Relaxed structures: Cmm2 V2MoO8(100) on Cmcm BaZnOS(010)

1 cell of V2MoO8(100) on 3 of BaZnOS(010), with [001] along [100]; the film is strained by −1.7% and −4.8% in the plane and +3.6% along its normal. The learned potential PET-MAD placed the film on the substrate, for up to three pairs of terminations. DFT then relaxed up to 6 Å on each side of the interface, with the rest of the substrate held and the rest of the film rigid, and the same atoms of each slab alone.

The interface (18 Ba, 13 Mo, 122 O, 18 S, 26 V and 18 Zn atoms), relaxed in r2SCAN+rVV10:
215
Lattice="3.932 0 0 0 18.283 0 0 0 56" pbc="T T F"
S 1.965 1.525 6.505
S 1.965 7.619 6.505
S 1.965 13.713 6.505
Zn 3.93 1.521 7.673
Ba 1.967 4.568 7.673
Zn 3.93 7.616 7.673
Ba 1.967 10.662 7.673
Zn 3.93 13.71 7.673
Ba 1.967 16.756 7.673
O 3.928 3.073 8.967
O 3.929 6.058 8.956
O 3.928 9.168 8.967
O 3.929 12.152 8.956
O 3.928 15.262 8.967
O 3.929 18.247 8.956
Ba 1.97 1.526 10.311
Zn 0 4.57 10.255
Ba 1.97 7.62 10.311
Zn 0 10.664 10.255
Ba 1.97 13.714 10.311
Zn 0 16.759 10.255
S 1.966 4.571 11.45
S 1.966 10.665 11.45
S 1.966 16.759 11.45
S 0 1.524 12.902
S 0 7.618 12.902
S 0 13.712 12.902
Ba 0 4.571 14.014
Ba 0 10.665 14.014
Ba 0 16.759 14.014
Zn 1.966 1.524 14.122
Zn 1.966 7.618 14.122
Zn 1.966 13.712 14.122
O 1.966 0 15.386
O 1.966 3.047 15.386
O 1.966 6.094 15.386
O 1.966 9.142 15.386
O 1.966 12.189 15.386
O 1.966 15.236 15.386
Zn 1.966 4.571 16.649
Zn 1.966 10.665 16.649
Zn 1.966 16.759 16.649
Ba 0 1.524 16.757
Ba 0 7.618 16.757
Ba 0 13.712 16.757
S 0 4.571 17.869
S 0 10.665 17.869
S 0 16.759 17.869
S 1.949 1.545 19.209
S 1.979 7.713 19.377
S 1.972 13.597 19.442
Zn 3.908 1.555 20.384
Ba 1.965 4.634 20.353
Ba 1.96 16.679 20.385
Zn 0.014 7.719 20.618
Ba 1.986 10.687 20.551
Zn 0.006 13.662 20.747
O 3.911 0.038 21.617
O 3.928 3.152 21.566
O 0.015 15.245 21.811
O 0.014 6.256 21.891
O 0.03 9.237 21.927
O 0.006 12.312 22.232
Zn 3.925 4.57 22.912
Zn 3.91 16.837 22.893
Ba 1.881 1.551 22.975
Zn 0.027 10.66 23.283
Ba 1.974 7.559 23.354
Ba 1.965 13.666 23.691
S 1.949 16.832 23.949
S 1.966 4.569 23.999
S 2.003 10.442 24.576
O 3.859 1.885 24.81
O 2.068 11.544 25.757
O 2.125 6.942 25.999
O 0.059 5.045 26.22
O 2.125 14.93 26.151
O 0.046 16.849 26.201
O 1.981 0.331 26.26
V 2.392 5.162 26.336
V 2.382 16.727 26.314
Mo 3.01 1.8 26.374
O 2.027 3.292 26.595
O 1.996 9.237 27.521
O 0.108 1.652 27.713
V 2.393 7.53 27.821
O 0.121 11.01 27.829
O 0.054 7.547 27.857
O 1.98 12.848 27.901
O 2.064 5.61 28.036
Mo 2.339 11.016 28.026
O 0.064 14.535 28.011
V 2.402 14.529 27.989
O 2.068 16.496 28.054
O 2.049 0.26 29.524
O 2.058 3.628 29.528
O 2.121 7.28 29.767
O 2.166 10.94 29.752
O 2.094 14.897 29.843
O 0.089 5.325 29.914
V 2.432 5.39 29.908
V 2.423 16.809 29.918
O 0.08 16.855 29.924
Mo 2.435 1.951 30.138
O 0.206 1.961 30.186
O 2.103 5.702 31.706
O 0.062 7.637 31.717
V 2.395 7.597 31.71
O 1.936 9.276 31.693
O 1.942 12.866 31.691
O 0.061 14.521 31.72
V 2.394 14.545 31.71
O 2.109 16.444 31.705
O 2.078 1.94 31.809
O 0.103 11.08 31.832
Mo 2.325 11.07 31.983
O 1.936 0.134 33.586
O 1.942 3.725 33.584
O 0.061 5.38 33.612
V 2.394 5.403 33.603
O 2.109 7.302 33.597
O 2.103 14.843 33.599
V 2.395 16.739 33.603
O 0.062 16.779 33.61
O 0.103 1.938 33.725
O 2.078 11.082 33.702
Mo 2.325 1.929 33.876
O 2.103 5.702 35.492
O 0.062 7.637 35.503
V 2.395 7.597 35.496
O 1.936 9.276 35.478
O 1.942 12.866 35.477
O 0.061 14.521 35.505
V 2.394 14.545 35.496
O 2.109 16.444 35.49
O 2.078 1.94 35.595
O 0.103 11.08 35.618
Mo 2.325 11.07 35.769
O 1.936 0.134 37.371
O 1.942 3.725 37.37
O 0.061 5.38 37.398
V 2.394 5.403 37.389
O 2.109 7.302 37.383
O 2.103 14.843 37.385
V 2.395 16.739 37.389
O 0.062 16.779 37.396
O 0.103 1.938 37.511
O 2.078 11.082 37.488
Mo 2.325 1.929 37.662
O 2.103 5.702 39.278
O 0.062 7.637 39.289
V 2.395 7.597 39.282
O 1.936 9.276 39.264
O 1.942 12.866 39.263
O 0.061 14.521 39.291
V 2.394 14.545 39.281
O 2.109 16.444 39.276
O 2.078 1.94 39.381
O 0.103 11.08 39.404
Mo 2.325 11.07 39.554
O 1.936 0.134 41.157
O 1.942 3.725 41.156
O 0.061 5.38 41.184
V 2.394 5.403 41.174
O 2.109 7.302 41.169
O 2.103 14.843 41.17
V 2.395 16.739 41.175
O 0.062 16.779 41.182
O 0.103 1.938 41.297
O 2.078 11.082 41.274
Mo 2.325 1.929 41.447
O 1.936 9.276 43.05
O 1.942 12.866 43.048
O 2.103 5.702 43.063
O 0.062 7.637 43.074
V 2.395 7.597 43.068
O 0.061 14.521 43.077
V 2.394 14.545 43.067
O 2.109 16.444 43.062
O 2.078 1.94 43.167
O 0.103 11.08 43.19
Mo 2.325 11.07 43.34
V 2.409 5.392 44.841
V 2.408 16.752 44.839
O 1.892 0.182 44.898
O 1.894 3.68 44.909
O 0.059 5.328 44.887
O 0.058 16.816 44.886
O 2.09 7.236 44.995
O 2.088 14.909 44.994
Mo 2.305 1.93 45.136
O 2.127 11.073 45.071
O 0.072 1.93 45.187
O 2.083 5.426 46.763
O 2.081 16.717 46.759
O 0.043 7.487 46.875
V 2.38 7.55 46.891
V 2.379 14.604 46.891
O 0.042 14.667 46.88
O 1.995 1.924 47.029
O 2.023 9.203 47.018
O 2.023 12.951 47.016
O 0.175 11.075 47.1
Mo 2.384 11.078 47.346
V 2.319 5.263 48.473
V 2.318 16.89 48.471
O 3.929 5.085 48.618
O 3.93 17.074 48.606
O 2.101 6.941 48.705
O 2.104 15.216 48.712
O 0.043 1.933 48.831
Mo 2.249 1.932 48.81
O 2.218 11.081 49.006
O 1.956 0.279 49.474
O 1.957 3.586 49.47

The strained slab of Cmm2 V2MoO8(100) alone (13 Mo, 104 O and 26 V atoms), relaxed in r2SCAN+rVV10:
143
Lattice="3.932 0 0 0 18.283 0 0 0 38.4" pbc="T T F"
O 1.966 0.28 7.24
O 1.966 3.623 7.243
O 0.067 1.951 7.834
O 2.092 6.995 7.829
O 2.092 15.193 7.83
Mo 2.272 1.951 7.946
O 0.028 5.174 7.918
O 0.027 17.013 7.919
V 2.357 5.297 8.05
O 2.161 11.093 7.973
V 2.356 16.89 8.051
V 2.373 7.551 9.637
V 2.372 14.636 9.638
O 2.066 1.947 9.675
O 0.038 7.491 9.658
O 2.003 9.194 9.704
Mo 2.335 11.093 9.66
O 2.003 12.993 9.705
O 0.038 14.696 9.658
O 2.103 5.492 9.768
O 2.102 16.698 9.77
O 0.158 11.093 9.879
O 1.927 3.721 11.544
O 1.929 0.183 11.557
O 0.081 5.363 11.648
V 2.431 5.395 11.647
O 2.088 7.246 11.558
O 2.088 14.939 11.558
O 0.083 16.823 11.644
V 2.433 16.791 11.648
O 0.1 1.953 11.667
O 2.1 11.093 11.693
Mo 2.329 1.953 11.815
O 2.086 5.722 13.436
V 2.378 7.618 13.441
O 0.045 7.658 13.447
O 1.918 9.296 13.423
O 1.925 12.887 13.422
O 0.044 14.542 13.45
V 2.377 14.565 13.44
O 2.092 16.464 13.435
O 2.061 1.961 13.54
O 0.086 11.1 13.563
Mo 2.308 11.091 13.713
O 1.918 0.155 15.316
O 1.925 3.745 15.315
O 0.044 5.401 15.343
V 2.377 5.424 15.333
O 2.092 7.323 15.328
O 2.086 14.864 15.329
O 0.045 16.799 15.34
V 2.378 16.759 15.334
O 2.061 11.102 15.432
O 0.086 1.959 15.456
Mo 2.308 1.949 15.606
O 2.086 5.722 17.222
V 2.378 7.618 17.227
O 0.045 7.658 17.233
O 1.918 9.296 17.209
O 1.925 12.887 17.207
O 0.044 14.542 17.236
V 2.377 14.565 17.226
O 2.092 16.464 17.221
O 2.061 1.961 17.325
O 0.086 11.1 17.349
Mo 2.308 11.091 17.499
O 1.918 0.155 19.102
O 1.925 3.745 19.1
O 0.044 5.401 19.129
V 2.377 5.424 19.119
O 2.092 7.323 19.114
O 2.086 14.864 19.115
O 0.045 16.799 19.126
V 2.378 16.759 19.119
O 0.086 1.959 19.242
O 2.061 11.102 19.218
Mo 2.308 1.949 19.392
O 2.086 5.722 21.008
V 2.378 7.618 21.012
O 0.045 7.658 21.019
O 1.918 9.296 20.995
O 1.925 12.887 20.993
O 0.044 14.542 21.022
V 2.377 14.565 21.012
O 2.092 16.464 21.007
O 2.061 1.961 21.111
O 0.086 11.1 21.134
Mo 2.308 11.091 21.285
O 1.918 0.155 22.887
O 1.925 3.745 22.886
O 0.044 5.401 22.915
V 2.377 5.424 22.905
O 2.092 7.323 22.9
O 2.086 14.864 22.901
O 0.045 16.799 22.912
V 2.378 16.759 22.905
O 0.086 1.959 23.027
O 2.061 11.102 23.004
Mo 2.308 1.949 23.178
O 2.086 5.722 24.794
V 2.378 7.618 24.798
O 0.045 7.658 24.805
O 1.918 9.296 24.78
O 1.925 12.887 24.779
O 0.044 14.542 24.807
V 2.377 14.565 24.798
O 2.092 16.464 24.793
O 2.061 1.961 24.897
O 0.086 11.1 24.92
Mo 2.308 11.091 25.071
O 1.875 0.203 26.628
O 1.877 3.7 26.639
O 0.042 5.348 26.617
V 2.391 5.412 26.572
O 0.041 16.836 26.617
V 2.391 16.772 26.569
O 2.073 7.256 26.725
O 2.07 14.93 26.724
O 2.11 11.094 26.801
O 0.054 1.95 26.918
Mo 2.288 1.95 26.866
O 2.066 5.447 28.493
O 2.064 16.737 28.49
O 0.026 7.508 28.605
V 2.363 7.571 28.621
V 2.362 14.625 28.621
O 0.025 14.687 28.61
O 2.006 9.223 28.748
O 2.005 12.972 28.746
O 1.978 1.944 28.759
O 0.158 11.096 28.83
Mo 2.366 11.098 29.076
V 2.302 5.284 30.204
V 2.301 16.911 30.202
O 3.912 5.106 30.348
O 3.913 17.095 30.336
O 2.084 6.961 30.435
O 2.087 15.237 30.442
Mo 2.232 1.952 30.541
O 0.025 1.954 30.561
O 2.201 11.101 30.737
O 1.939 0.299 31.205
O 1.939 3.607 31.2
